Relaxed surfaces of Tl2WO4 (C2)

Miller indices refer to the conventional cell with roughly a = 10.7 Å, b = 6.4 Å, c = 8.1 Å, beta = 91.0°. A slab's termination, or an adsorbate's site, needn't be the most stable one. Unless it was free, the lattice is the bulk crystal's, which may come from another functional.

A (001) slab (16 O, 8 Tl and 4 W atoms), relaxed in r2SCAN with the first 10 atoms held:
28
Lattice="6.1865 0 0 0.6744 11.0773 0 0 0 22.7972" pbc="T T F"
W 0.297 3.596 8.591
W 3.728 9.134 8.591
O 3.858 2.022 10.024
O 1.102 7.561 10.024
Tl 3.427 5.333 10.137
Tl 0.671 10.872 10.137
O 0.271 4.244 10.25
O 3.702 9.782 10.25
W 3.266 1.757 11.683
W 0.51 7.295 11.683
Tl 0.09 0.018 6.51
Tl 3.34 2.252 7.513
Tl 0.486 7.21 7.63
O 5.086 9.898 7.723
O 5.008 4.132 7.766
O 1.718 4.297 7.795
O 2.173 9.495 7.757
O 0.465 1.81 8.434
O 4.071 7.396 8.596
O 1.54 1.31 11.691
O 5.036 6.618 11.803
O 4.269 0.535 12.484
O 6.619 8.868 12.468
O 3.371 3.324 12.555
Tl 0.392 3.505 12.61
O 1.653 6.215 12.55
Tl 3.956 9.342 12.753
Tl 3.671 5.574 13.789

A (001) slab (16 O, 8 Tl and 4 W atoms), relaxed in r2SCAN with the first 7 atoms held:
28
Lattice="6.1865 0 0 0.6744 11.0773 0 0 0 22.7972" pbc="T T F"
Tl 3.671 5.574 6.509
Tl 3.956 9.342 7.545
O 3.371 3.324 7.743
Tl 0.392 3.505 7.688
O 1.653 6.215 7.748
O 4.269 0.535 7.814
O 6.619 8.868 7.83
O 5.032 6.557 8.437
O 1.559 1.305 8.58
W 3.276 1.777 8.628
W 0.484 7.264 8.59
Tl 6.835 10.815 9.888
O 0.427 3.986 10.007
O 3.675 9.766 10.007
O 3.839 2.033 10.303
O 0.962 7.444 10.299
Tl 3.411 5.374 10.445
W 0.345 3.525 11.723
W 3.742 9.238 11.704
O 4.13 7.506 11.803
O 0.44 1.758 12.005
O 5.038 4.183 12.433
O 1.754 4.267 12.509
O 2.169 9.561 12.501
O 5.06 10.102 12.53
Tl 0.469 7.233 12.708
Tl 3.419 2.195 12.801
Tl 0.109 0.01 13.838

A (001) slab (16 O, 8 Tl and 4 W atoms), relaxed in r2SCAN with the first 7 atoms held:
28
Lattice="6.1865 0 0 0.6744 11.0773 0 0 0 22.7972" pbc="T T F"
Tl 0.09 0.018 6.509
Tl 3.34 2.252 7.512
Tl 0.486 7.21 7.629
O 5.086 9.898 7.722
O 5.008 4.132 7.766
O 1.718 4.297 7.794
O 2.173 9.495 7.757
O 0.427 1.777 8.354
W 0.297 3.549 8.574
O 4.054 7.416 8.566
W 3.727 9.157 8.588
O 3.651 2.253 9.927
Tl 3.355 5.335 9.902
O 0.933 7.271 10.036
O 0.298 4.002 10.301
O 3.67 9.773 10.264
Tl 0.757 10.813 10.419
W 3.283 1.929 11.634
W 6.611 7.168 11.738
O 1.626 1.31 11.84
O 4.958 6.513 11.925
O 4.452 0.751 12.281
O 6.571 8.816 12.391
O 3.388 3.464 12.542
Tl 0.328 3.478 12.709
O 1.569 6.144 12.652
Tl 4.024 9.529 12.739
Tl 3.614 5.604 13.876
